Relaxed structures from a DFT study of one Sb atom on free-standing monolayer 1H-WS2 with O in place of one S of the upper face

They can include metastable forms and reference structures, such as a clean host or a free molecule. Learned potentials proposed many of the starting structures, and made any amorphous part.

A slab (OS53SbW27, net moment 1 μB), relaxed in r2SCAN+rVV10:
82
Lattice="14.2655 8.2362 0 -14.2655 8.2362 0 0 0 17" pbc="T T F"
S -14.254 8.229 5.281
S -1.584 2.731 5.42
S 1.61 2.732 5.42
S -9.495 5.481 5.447
S 0.013 5.488 5.447
S -11.083 8.241 5.42
S 11.108 8.242 5.42
S -4.746 13.717 5.447
S -1.561 13.712 5.419
S 1.586 13.713 5.42
S -4.746 2.74 5.455
S -6.327 5.486 5.464
S -3.159 5.479 5.463
S 3.186 5.48 5.462
S 6.354 5.485 5.467
S -7.914 8.232 5.461
S -4.742 8.228 5.471
S -1.574 8.227 5.467
S 1.6 8.228 5.466
S 4.769 8.228 5.471
S 7.941 8.232 5.463
S -9.492 10.977 5.456
S -6.326 10.972 5.466
S -3.154 10.973 5.462
S 0.013 10.967 5.456
S 3.179 10.973 5.461
S 6.35 10.972 5.464
W -1.511 0.872 6.936
W -12.73 9.108 6.934
W 0.012 14.706 6.934
W -3.15 3.636 7.014
W 0.014 3.634 6.984
W 3.176 3.637 7.012
W -6.329 3.653 7.023
W -11.1 6.408 6.986
W -7.921 6.401 7.021
W -4.741 6.393 7.031
W -1.57 6.389 7.024
W 1.597 6.39 7.023
W 4.767 6.395 7.031
W 7.947 6.401 7.024
W -9.515 9.145 7.012
W -6.332 9.143 7.031
W -3.155 9.146 7.031
W 0.013 9.143 7.028
W 3.181 9.147 7.031
W 6.358 9.144 7.031
W 9.541 9.146 7.014
W -7.912 11.889 7.028
W -4.736 11.894 7.023
W -1.562 11.902 7.012
W 1.587 11.903 7.012
W 4.761 11.895 7.021
W -3.14 14.643 6.984
O -14.253 8.228 8.016
S -1.538 2.672 8.544
S 1.565 2.671 8.544
S -11.157 8.234 8.543
S 11.182 8.231 8.544
S -1.531 13.78 8.543
S 1.556 13.781 8.543
S -4.732 2.732 8.579
S -9.525 5.499 8.572
S -6.335 5.483 8.589
S -3.149 5.462 8.588
S 0.014 5.451 8.573
S 3.175 5.463 8.586
S 6.36 5.484 8.591
S -7.934 8.231 8.585
S -4.743 8.228 8.594
S -1.57 8.222 8.591
S 1.596 8.223 8.59
S 4.768 8.229 8.594
S 7.96 8.232 8.588
S -9.51 10.966 8.582
S -6.323 10.978 8.59
S -3.144 10.99 8.586
S 0.013 10.988 8.582
S 3.17 10.991 8.585
S 6.349 10.98 8.589
S -4.714 13.734 8.573
Sb 11.012 10.112 11.719

A slab (OS53SbW27, net moment 1 μB), relaxed in r2SCAN+rVV10:
82
Lattice="14.2655 8.2362 0 -14.2655 8.2362 0 0 0 17" pbc="T T F"
S -0.001 0.022 5.595
S -1.598 2.763 5.738
S 1.595 2.763 5.738
S -11.094 8.27 5.738
S 11.092 8.27 5.738
S -1.577 13.74 5.738
S 1.575 13.74 5.738
S -4.762 2.771 5.777
S 4.76 2.771 5.777
S -9.508 5.511 5.77
S -6.341 5.514 5.788
S -3.174 5.51 5.783
S -0.001 5.516 5.77
S 3.171 5.51 5.783
S 6.339 5.514 5.788
S 9.506 5.511 5.77
S -7.927 8.261 5.783
S -4.756 8.258 5.793
S -1.588 8.257 5.788
S 1.585 8.257 5.788
S 4.754 8.258 5.793
S 7.925 8.261 5.783
S -6.34 11.002 5.788
S -3.168 11.002 5.783
S -0.001 10.996 5.777
S 3.166 11.002 5.783
S 6.337 11.002 5.788
W -1.526 0.902 7.248
W 1.524 0.902 7.248
W -0.001 14.733 7.248
W -6.341 3.682 7.349
W -3.164 3.666 7.332
W -0.001 3.661 7.307
W 3.162 3.666 7.332
W 6.339 3.682 7.349
W -11.115 6.438 7.307
W -7.935 6.431 7.344
W -1.585 6.419 7.344
W 1.583 6.419 7.344
W 7.933 6.431 7.344
W 11.113 6.438 7.307
W -9.529 9.175 7.332
W -0.001 9.173 7.349
W 9.527 9.175 7.332
W -4.749 11.924 7.344
W -1.576 11.933 7.332
W 1.574 11.933 7.332
W 4.747 11.924 7.344
W -4.755 6.424 7.353
W 4.753 6.424 7.353
W -6.345 9.174 7.353
W -3.169 9.176 7.353
W 3.167 9.176 7.353
W 6.343 9.174 7.353
O -0.001 0.022 8.329
S -1.553 2.696 8.864
S 1.551 2.696 8.864
S -4.743 2.759 8.903
S 4.741 2.76 8.903
S -9.54 5.529 8.894
S -6.348 5.514 8.912
S -3.163 5.491 8.907
S -0.001 5.48 8.894
S 3.161 5.491 8.907
S 6.346 5.514 8.912
S 9.538 5.529 8.894
S -11.175 8.264 8.864
S -7.949 8.261 8.907
S -4.756 8.258 8.916
S -1.584 8.252 8.912
S 1.582 8.252 8.912
S 4.754 8.258 8.916
S 7.947 8.261 8.907
S 11.173 8.264 8.864
S -6.337 11.008 8.912
S -3.157 11.021 8.907
S -0.001 11.019 8.903
S 3.155 11.021 8.907
S 6.335 11.008 8.912
S -1.541 13.813 8.864
S 1.539 13.813 8.864
Sb -0.001 0.039 11.405

A slab (OS53SbW27, net moment 1 μB), relaxed in r2SCAN+rVV10:
82
Lattice="14.2655 8.2362 0 -14.2655 8.2362 0 0 0 17" pbc="T T F"
Sb 0.007 16.431 5.653
S -0.006 0.006 8.051
S -1.604 2.729 8.183
S 1.598 2.734 8.179
S 4.759 2.748 8.212
S -9.513 5.491 8.204
S -6.344 5.492 8.221
S -3.175 5.486 8.218
S -0.003 5.486 8.206
S 3.17 5.487 8.215
S 6.339 5.493 8.22
S 9.509 5.494 8.205
S -7.929 8.239 8.216
S -4.758 8.235 8.225
S -1.589 8.233 8.219
S 1.584 8.233 8.219
S 4.753 8.236 8.225
S 7.926 8.24 8.218
S -11.098 8.252 8.174
S 11.098 8.257 8.18
S -6.341 10.981 8.219
S -3.17 10.979 8.214
S -0.002 10.974 8.21
S 3.165 10.979 8.214
S 6.336 10.981 8.221
S 9.502 10.985 8.215
S -1.577 13.717 8.172
S 1.574 13.717 8.17
W -0.004 3.632 9.748
W -11.119 6.42 9.742
W 11.114 6.423 9.745
W -12.715 9.12 9.705
W 12.71 9.126 9.72
W 0.003 14.688 9.69
W -3.166 3.646 9.773
W 3.161 3.647 9.769
W 6.34 3.661 9.782
W -7.936 6.41 9.777
W -4.757 6.402 9.786
W -1.587 6.396 9.778
W 1.582 6.396 9.777
W 4.752 6.402 9.785
W 7.931 6.41 9.778
W -9.529 9.15 9.769
W -0.002 9.149 9.78
W -6.346 9.153 9.784
W -3.169 9.153 9.784
W 3.164 9.153 9.784
W 6.341 9.152 9.786
W 9.524 9.151 9.773
W -4.75 11.901 9.776
W -1.58 11.909 9.766
W 1.576 11.911 9.767
W 4.745 11.901 9.777
W 7.921 11.897 9.784
O 0 16.468 10.74
S -1.56 2.692 11.317
S 1.555 2.686 11.309
S 4.742 2.739 11.336
S -6.35 5.493 11.346
S -3.166 5.474 11.343
S -0.002 5.458 11.327
S 3.161 5.473 11.341
S 6.345 5.492 11.345
S 9.537 5.506 11.326
S -11.161 8.24 11.313
S -7.946 8.239 11.341
S -4.757 8.237 11.347
S -1.585 8.229 11.344
S 1.58 8.229 11.344
S 4.752 8.236 11.347
S 7.94 8.238 11.343
S 11.152 8.238 11.319
S -6.337 10.987 11.344
S -3.16 10.997 11.339
S -0.003 10.995 11.333
S 3.155 10.996 11.34
S 6.331 10.987 11.345
S 9.517 10.976 11.34
S 4.724 13.743 11.326
S -1.547 13.783 11.303
S 1.543 13.783 11.305

A slab (OS53SbW27, net moment 1 μB), relaxed in r2SCAN+rVV10:
82
Lattice="14.2655 8.2362 0 -14.2655 8.2362 0 0 0 17" pbc="T T F"
Sb -0.004 2.212 5.316
S -0.001 16.465 8.369
S -1.6 2.736 8.513
S 1.598 2.736 8.513
S -0.001 5.488 8.536
S -11.096 8.244 8.509
S 11.094 8.244 8.509
S -9.506 10.98 8.547
S -0.001 10.97 8.546
S 9.504 10.98 8.547
S -4.759 13.72 8.538
S -1.574 13.715 8.511
S 1.572 13.715 8.511
S 4.757 13.72 8.538
S -6.341 5.487 8.557
S -3.174 5.482 8.553
S 3.172 5.482 8.553
S 6.339 5.487 8.557
S -7.928 8.235 8.552
S -4.757 8.231 8.562
S -1.588 8.23 8.556
S 1.586 8.23 8.556
S 4.754 8.231 8.562
S 7.926 8.235 8.552
S -6.34 10.976 8.557
S -3.168 10.976 8.552
S 3.166 10.976 8.552
S 6.338 10.976 8.557
W -12.744 9.111 10.023
W 12.742 9.111 10.023
W -0.001 14.708 10.027
W -3.165 3.64 10.107
W -0.001 3.635 10.076
W 3.163 3.64 10.107
W -7.935 6.404 10.113
W -4.755 6.397 10.122
W -1.585 6.391 10.112
W 1.583 6.392 10.112
W 4.753 6.397 10.122
W 7.933 6.404 10.113
W -9.529 9.148 10.103
W -6.346 9.147 10.122
W -3.169 9.149 10.121
W -0.001 9.146 10.117
W 3.167 9.149 10.121
W 6.343 9.147 10.122
W 9.527 9.148 10.103
W -7.926 11.892 10.119
W -4.75 11.897 10.113
W -1.576 11.905 10.103
W 1.574 11.905 10.103
W 4.747 11.897 10.113
W 7.924 11.892 10.119
W -3.154 14.647 10.076
W 3.152 14.647 10.076
O -0.001 16.468 11.106
S -1.553 2.672 11.635
S 1.551 2.672 11.636
S -11.172 8.237 11.633
S 11.17 8.237 11.633
S -1.545 13.783 11.635
S 1.543 13.783 11.635
S -6.348 5.487 11.681
S -3.163 5.467 11.677
S -0.001 5.453 11.662
S 3.161 5.467 11.677
S 6.346 5.487 11.681
S -7.948 8.234 11.676
S -4.756 8.231 11.684
S -1.584 8.224 11.68
S 1.582 8.224 11.68
S 4.754 8.231 11.684
S 7.946 8.234 11.676
S -9.523 10.969 11.674
S -6.337 10.981 11.681
S -3.158 10.993 11.676
S -0.001 10.99 11.672
S 3.156 10.993 11.676
S 6.334 10.981 11.681
S 9.521 10.969 11.674
S -4.728 13.738 11.663
S 4.726 13.738 11.663

A slab (OS53SbW27, net moment 1 μB), relaxed in r2SCAN+rVV10:
82
Lattice="14.2655 8.2362 0 -14.2655 8.2362 0 0 0 17" pbc="T T F"
S -0.015 16.46 5.543
S -1.601 2.739 5.685
S -4.764 2.752 5.71
S -9.507 5.492 5.706
S -6.345 5.498 5.724
S -3.173 5.489 5.725
S 0 5.489 5.718
S 3.175 5.509 5.724
S 6.342 5.494 5.72
S 9.504 5.486 5.693
S -7.942 8.246 5.738
S -4.763 8.234 5.728
S -1.59 8.232 5.721
S 1.584 8.228 5.728
S 4.758 8.245 5.721
S 7.928 8.244 5.709
S -11.098 8.253 5.71
S 11.094 8.251 5.677
S -9.504 10.981 5.737
S -6.34 10.976 5.721
S -3.171 10.974 5.709
S -0.001 10.968 5.703
S 3.167 10.981 5.71
S 6.339 10.987 5.717
S -1.584 13.708 5.663
S 1.577 13.715 5.674
S 1.603 2.736 5.804
W -12.783 9.048 7.234
W 12.735 9.107 7.201
W -3.159 14.645 7.234
W -0.015 14.688 7.184
W -3.174 3.643 7.274
W -6.343 3.664 7.282
W -0.045 3.655 7.27
W 3.215 3.711 7.316
W -7.936 6.407 7.287
W -4.758 6.404 7.29
W -1.586 6.404 7.286
W 1.593 6.399 7.296
W 4.763 6.419 7.287
W 7.937 6.413 7.271
W -9.528 9.157 7.303
W -6.344 9.153 7.293
W -3.171 9.152 7.284
W -0.005 9.151 7.282
W 3.169 9.16 7.283
W 6.347 9.158 7.28
W 9.523 9.154 7.266
W -7.911 11.901 7.288
W -4.748 11.9 7.272
W -1.579 11.903 7.259
W 1.573 11.903 7.262
W 4.748 11.901 7.276
W 3.156 14.639 7.251
O -0.04 16.416 8.295
S -1.585 2.667 8.821
S -3.17 5.474 8.846
S -0.009 5.481 8.849
S 6.361 5.504 8.845
S 9.536 5.505 8.822
S -11.163 8.202 8.834
S -1.588 8.238 8.849
S 1.583 8.242 8.848
S 7.945 8.241 8.837
S 11.158 8.23 8.799
S 4.762 8.252 8.847
S -6.324 10.989 8.849
S -3.159 10.997 8.836
S -0.004 10.995 8.832
S 3.155 10.999 8.838
S 6.335 10.988 8.843
S 9.512 10.972 8.839
S 4.73 13.731 8.836
S -1.556 13.773 8.794
S 1.535 13.77 8.798
S -6.347 5.491 8.85
S 3.188 5.529 8.877
S -7.938 8.234 8.856
S -4.755 8.236 8.853
S -9.479 10.99 8.87
Sb 1.606 2.657 9.232
S 1.56 2.732 11.457

A slab (OS53SbW27, net moment 1 μB), relaxed in r2SCAN+rVV10:
82
Lattice="14.2655 8.2362 0 -14.2655 8.2362 0 0 0 17" pbc="T T F"
S 1.581 3.294 6.62
S -0.177 16.297 6.641
S -1.869 13.548 6.669
S -9.26 5.355 6.787
S 9.374 5.451 6.828
S -10.886 8.06 6.831
S 11.028 8.224 6.806
S -3.277 10.925 6.846
S -0.018 11.016 6.843
S 1.588 13.808 6.846
S -4.694 2.749 6.886
S -1.538 2.74 6.898
S 4.704 2.761 6.929
S -6.233 5.464 6.888
S -3.127 5.5 6.896
S 6.289 5.511 6.879
S -0.026 5.685 6.883
S 3.193 5.689 6.885
S -7.864 8.2 6.882
S -4.761 8.213 6.89
S 7.926 8.235 6.865
S -1.607 8.306 6.877
S 1.588 8.348 6.878
S 4.775 8.322 6.88
S -6.411 10.963 6.886
S 3.196 11.033 6.866
S 6.438 10.953 6.873
W -12.734 7.624 8.297
W 12.648 9.033 8.344
W -0.438 14.425 8.263
W 10.975 6.348 8.359
W 7.879 6.408 8.431
W 9.522 9.133 8.425
W -3.209 9.159 8.448
W -0.018 9.234 8.437
W 3.183 9.239 8.445
W 6.386 9.165 8.449
W -4.825 11.881 8.424
W -1.697 11.86 8.387
W 1.571 11.946 8.397
W 4.863 11.858 8.44
W 3.551 14.414 8.411
Sb 1.603 1.846 8.532
W -6.266 3.641 8.456
W -3.111 3.656 8.455
W 6.297 3.685 8.456
W -0.017 3.909 8.467
W 3.182 3.926 8.481
W -7.812 6.348 8.455
W -4.701 6.395 8.467
W -1.602 6.513 8.461
W 4.776 6.524 8.458
W 1.584 6.561 8.461
W -9.417 9.111 8.452
W -6.336 9.13 8.46
O -0.248 16.173 9.387
S 1.515 13.894 9.854
S -1.515 2.646 9.953
S -4.686 2.717 10.009
S 4.723 2.755 10.002
S -6.244 5.458 10.036
S -3.121 5.488 10.033
S 6.316 5.522 10.02
S 9.439 5.477 9.981
S -0.029 5.694 10.043
S 3.201 5.712 10.049
S -10.972 8.059 9.977
S -7.877 8.198 10.034
S -4.752 8.229 10.031
S 7.953 8.227 10.008
S 11.11 8.177 9.953
S -1.599 8.331 10.023
S 4.774 8.336 10.023
S 1.58 8.373 10.02
S -6.382 10.983 10.009
S -3.242 10.976 9.998
S 6.425 10.955 10.026
S -0.025 11.069 9.971
S 3.162 11.066 9.99
S -1.783 13.651 9.999
S 4.962 13.604 10.09
S 1.584 3.344 10.38

A slab (OS53SbW27, net moment 1 μB), relaxed in r2SCAN+rVV10:
82
Lattice="14.2655 8.2362 0 -14.2655 8.2362 0 0 0 17" pbc="T T F"
S 1.628 2.781 5.586
Sb 1.578 2.71 7.81
S -0.02 16.419 8.06
S -1.626 2.752 8.214
S -0.017 5.545 8.236
S -11.065 8.192 8.2
S 11.084 8.243 8.223
S -1.582 13.703 8.231
S 1.575 13.697 8.236
S -6.34 5.492 8.284
S -3.183 5.498 8.277
S 3.179 5.528 8.254
S 6.345 5.499 8.278
S 9.504 5.487 8.26
S -7.919 8.232 8.271
S -4.757 8.238 8.288
S 1.585 8.248 8.286
S 4.759 8.249 8.288
S 7.925 8.241 8.275
S -1.594 8.25 8.286
S -9.485 10.988 8.251
S -6.333 10.981 8.277
S -3.17 10.981 8.281
S -0.002 10.974 8.278
S 3.167 10.98 8.284
S 6.34 10.98 8.287
S 9.495 10.987 8.268
S 4.766 13.709 8.265
W -12.725 9.036 9.697
W 12.743 9.108 9.719
W -0.01 14.693 9.742
W -3.174 3.647 9.822
W -6.34 3.661 9.847
W -0.035 3.705 9.77
W 3.195 3.692 9.802
W -7.932 6.404 9.839
W -4.759 6.407 9.85
W -1.591 6.412 9.838
W 1.578 6.399 9.828
W 4.755 6.415 9.843
W 7.935 6.412 9.836
W -9.533 9.145 9.804
W -6.345 9.154 9.844
W -0.006 9.157 9.85
W 9.526 9.155 9.823
W -7.919 11.896 9.835
W -4.751 11.904 9.839
W -1.58 11.906 9.833
W 1.574 11.903 9.836
W 4.751 11.896 9.846
W -3.155 14.648 9.795
W 3.16 14.632 9.801
W -3.175 9.158 9.852
W 3.171 9.159 9.852
W 6.348 9.153 9.85
O 14.244 8.224 10.8
S 1.553 2.671 11.235
S -1.546 2.676 11.333
S -11.158 8.233 11.343
S 11.18 8.247 11.341
S -4.74 2.736 11.397
S 4.738 2.738 11.379
S -6.348 5.493 11.411
S -3.166 5.471 11.4
S -0.006 5.476 11.388
S 3.165 5.48 11.398
S 6.347 5.492 11.399
S 9.537 5.51 11.387
S -7.957 8.245 11.39
S -4.763 8.239 11.414
S -1.59 8.237 11.412
S 1.582 8.227 11.404
S 4.759 8.239 11.414
S 7.953 8.239 11.402
S -6.34 10.988 11.405
S -3.164 11.001 11.407
S -0.004 10.996 11.407
S 3.158 10.996 11.411
S 6.341 10.984 11.413
S 4.732 13.737 11.394
S -1.55 13.786 11.36
S 1.54 13.785 11.36

A slab (OS53SbW27, net moment 1 μB), relaxed in r2SCAN+rVV10:
82
Lattice="14.2655 8.2362 0 -14.2655 8.2362 0 0 0 17" pbc="T T F"
S 2.996 5.247 6.002
Sb 1.567 2.744 7.222
S -0.002 16.445 7.654
S -1.641 2.722 7.788
S -0.045 5.508 7.826
S 6.325 5.454 7.849
S -11.085 8.196 7.809
S 7.905 8.206 7.846
S 11.074 8.219 7.796
S -9.507 10.927 7.841
S 9.479 10.956 7.842
S -4.774 13.691 7.831
S -1.588 13.69 7.805
S 1.561 13.685 7.813
S 4.746 13.686 7.846
S -6.358 5.461 7.865
S -3.203 5.466 7.858
S -7.936 8.199 7.863
S -4.773 8.207 7.872
S -1.611 8.215 7.868
S 1.562 8.212 7.861
S 4.734 8.208 7.855
S -6.355 10.944 7.864
S -0.019 10.948 7.851
S 3.147 10.948 7.859
S -3.185 10.951 7.856
S 6.32 10.95 7.858
S 3.13 5.423 7.955
W -0.031 3.632 9.332
W -12.724 9.067 9.316
W 12.726 9.097 9.298
W -0.017 14.687 9.318
W 3.156 3.538 9.404
W -3.193 3.616 9.401
W -7.949 6.369 9.424
W -4.776 6.373 9.432
W -1.618 6.374 9.423
W 1.515 6.393 9.428
W 4.767 6.386 9.42
W 7.917 6.372 9.406
W -9.538 9.114 9.41
W -6.358 9.117 9.432
W -3.189 9.13 9.432
W -0.019 9.13 9.427
W 3.148 9.118 9.426
W 6.322 9.12 9.418
W 9.508 9.121 9.393
W -7.944 11.862 9.422
W -4.764 11.875 9.414
W -1.594 11.885 9.404
W 1.555 11.881 9.408
W 4.733 11.866 9.419
W 7.906 11.862 9.421
W -3.169 14.624 9.366
W 3.142 14.609 9.385
O -0.018 16.453 10.383
S -1.568 2.646 10.908
S 1.512 2.637 10.882
S 3.136 5.424 10.939
S -11.184 8.2 10.946
S 11.161 8.218 10.914
S -1.561 13.768 10.928
S 1.519 13.76 10.936
S -3.189 5.436 10.984
S -0.034 5.423 10.964
S -6.364 5.453 10.991
S 6.336 5.461 10.983
S -7.959 8.2 10.987
S -4.772 8.207 10.997
S -1.604 8.206 10.991
S 1.56 8.213 10.998
S 4.739 8.207 10.989
S 7.93 8.204 10.967
S -9.526 10.927 10.989
S 6.32 10.948 10.984
S 9.504 10.935 10.971
S -6.35 10.959 10.984
S -3.175 10.978 10.982
S -0.022 10.974 10.979
S 3.137 10.965 10.979
S -4.741 13.719 10.958
S 4.713 13.701 10.975

A slab (OS53SbW27, net moment 1 μB), relaxed in r2SCAN+rVV10:
82
Lattice="14.2655 8.2362 0 -14.2655 8.2362 0 0 0 17" pbc="T T F"
S 4.448 2.724 6
Sb 1.581 2.736 7.227
S -0.039 16.443 7.65
S -1.624 2.753 7.809
S -0.038 5.522 7.846
S 9.468 5.489 7.838
S -11.105 8.201 7.801
S 11.058 8.248 7.802
S 9.469 10.988 7.846
S -1.613 13.712 7.812
S 1.539 13.704 7.821
S -6.374 5.491 7.865
S -3.209 5.497 7.86
S 3.124 5.519 7.856
S 6.3 5.502 7.856
S -7.959 8.231 7.859
S -4.793 8.237 7.873
S -1.625 8.243 7.871
S 1.546 8.247 7.876
S 4.716 8.243 7.876
S 7.889 8.244 7.852
S -6.373 10.978 7.855
S -3.202 10.98 7.858
S -0.037 10.975 7.861
S 3.131 10.981 7.869
S 6.302 10.981 7.866
S 4.728 13.714 7.854
S 4.683 2.747 7.952
W -12.762 9.092 9.28
W 12.717 9.111 9.304
W -0.041 14.702 9.327
W -3.2 3.647 9.403
W -0.033 3.672 9.381
W 3.07 3.694 9.411
W 6.333 3.682 9.42
W -7.963 6.405 9.426
W -4.79 6.402 9.431
W -1.625 6.408 9.428
W 1.545 6.407 9.428
W 4.716 6.407 9.434
W 7.894 6.414 9.412
W 11.076 6.415 9.373
W -9.567 9.099 9.42
W -6.386 9.154 9.429
W -3.207 9.159 9.432
W -0.042 9.158 9.436
W 3.131 9.161 9.439
W 6.313 9.154 9.43
W 9.495 9.155 9.399
W -4.787 11.9 9.415
W -1.615 11.911 9.412
W 1.537 11.906 9.42
W 4.716 11.897 9.43
W 7.892 11.895 9.424
W 3.116 14.634 9.391
O 14.218 8.234 10.382
S -1.583 2.678 10.924
S 1.503 2.655 10.888
S 4.691 2.739 10.941
S -11.218 8.232 10.937
S 11.145 8.247 10.922
S -1.587 13.791 10.939
S 1.499 13.785 10.947
S -6.378 5.487 10.991
S -3.201 5.467 10.984
S -0.044 5.466 10.981
S 3.121 5.493 11
S 6.316 5.499 10.99
S 9.5 5.511 10.961
S -7.975 8.23 10.996
S -4.796 8.238 10.992
S -1.627 8.238 10.998
S 1.542 8.239 10.998
S 4.725 8.241 10.996
S 7.92 8.241 10.977
S -6.369 10.988 10.99
S -3.199 11.004 10.984
S -0.043 11.001 10.989
S 3.122 11.001 10.996
S 6.308 10.984 10.993
S 9.494 10.971 10.974
S 4.696 13.738 10.979

A slab (OS53SbW27, net moment 1 μB), relaxed in r2SCAN+rVV10:
82
Lattice="14.2655 8.2362 0 -14.2655 8.2362 0 0 0 17" pbc="T T F"
Sb 12.35 7.134 5.314
S -14.244 8.243 8.371
S -1.576 2.745 8.512
S 1.617 2.745 8.513
S -4.741 2.754 8.55
S -9.487 5.495 8.54
S 0.02 5.5 8.54
S -11.075 8.256 8.513
S 11.113 8.256 8.516
S -9.485 10.991 8.548
S 0.019 10.981 8.55
S -4.737 13.732 8.538
S -1.554 13.724 8.516
S 1.594 13.726 8.511
S -6.32 5.498 8.559
S -3.152 5.493 8.554
S 3.192 5.494 8.554
S 6.361 5.499 8.558
S -7.907 8.245 8.554
S -4.735 8.242 8.564
S -1.566 8.241 8.559
S 1.606 8.242 8.559
S 4.775 8.243 8.564
S 7.947 8.247 8.555
S -6.318 10.987 8.558
S -3.145 10.987 8.555
S 3.186 10.988 8.554
S 6.359 10.987 8.56
W -1.503 0.885 10.026
W -12.722 9.122 10.029
W 0.02 14.72 10.025
W 0.02 3.647 10.079
W -6.32 3.667 10.121
W -3.143 3.65 10.105
W 3.183 3.651 10.105
W -11.092 6.422 10.078
W -7.913 6.415 10.115
W -4.733 6.408 10.124
W -1.563 6.403 10.115
W 1.604 6.403 10.115
W 4.774 6.408 10.123
W 7.954 6.415 10.115
W -9.507 9.159 10.105
W -6.324 9.158 10.123
W -3.148 9.16 10.124
W 0.02 9.157 10.121
W 3.188 9.161 10.124
W 6.364 9.158 10.124
W 9.547 9.16 10.11
W -7.905 11.903 10.119
W -4.728 11.909 10.114
W -1.555 11.916 10.109
W 1.595 11.917 10.105
W 4.769 11.909 10.115
W -3.132 14.658 10.079
O -14.246 8.242 11.109
S -1.532 2.683 11.636
S 1.573 2.685 11.637
S -11.149 8.247 11.637
S 11.191 8.247 11.638
S -1.523 13.796 11.638
S 1.563 13.796 11.636
S -4.723 2.745 11.677
S -9.518 5.513 11.665
S -6.327 5.498 11.683
S -3.142 5.477 11.678
S 0.02 5.465 11.665
S 3.182 5.477 11.678
S 6.367 5.498 11.682
S -7.926 8.245 11.678
S -4.735 8.242 11.686
S -1.563 8.236 11.683
S 1.603 8.236 11.683
S 4.775 8.242 11.686
S 7.965 8.244 11.68
S -9.502 10.981 11.674
S -6.315 10.993 11.682
S -3.138 11.004 11.68
S 0.021 11.002 11.676
S 3.177 11.005 11.678
S 6.355 10.993 11.683
S -4.707 13.749 11.665
